Relaxed surfaces of MgAl4Te7 (P1)

Miller indices refer to the conventional cell with roughly a = 7.4 Å, b = 6.0 Å, c = 9.3 Å, alpha = 90.0°, beta = 96.8°, gamma = 114.0°. A slab's termination, or an adsorbate's site, needn't be the most stable one. Unless it was free, the lattice is the bulk crystal's, which may come from another functional.

A (001) slab (8 Al, 2 Mg and 14 Te atoms), relaxed in r2SCAN with the first 11 atoms held:
24
Lattice="6.2006 0 0 -3.092 6.6801 0 0 0 31.8821" pbc="T T F"
Al -0.025 4.073 11.744
Te 1.525 2.02 12.283
Al 0.031 0.038 13.15
Te -1.389 4.817 13.857
Mg 3.108 2.675 14.52
Te 4.676 0.461 15.222
Te 1.426 3.28 16.66
Al 0.071 1.101 17.246
Te -1.522 5.796 17.886
Al 3.122 3.877 18.571
Te 4.566 1.722 19.245
Te 1.613 4.697 6.985
Te 1.548 0.604 8.065
Al 0.445 2.847 8.236
Al 3.075 5.451 8.976
Te 4.565 3.301 9.772
Te 1.533 6.136 11.062
Te 1.51 4.52 20.594
Al -0.029 2.471 21.262
Te 1.427 0.35 21.746
Al 3.027 5.078 22.759
Te -1.414 3.188 23.362
Mg 3.444 0.771 23.586
Te 1.711 5.535 24.861
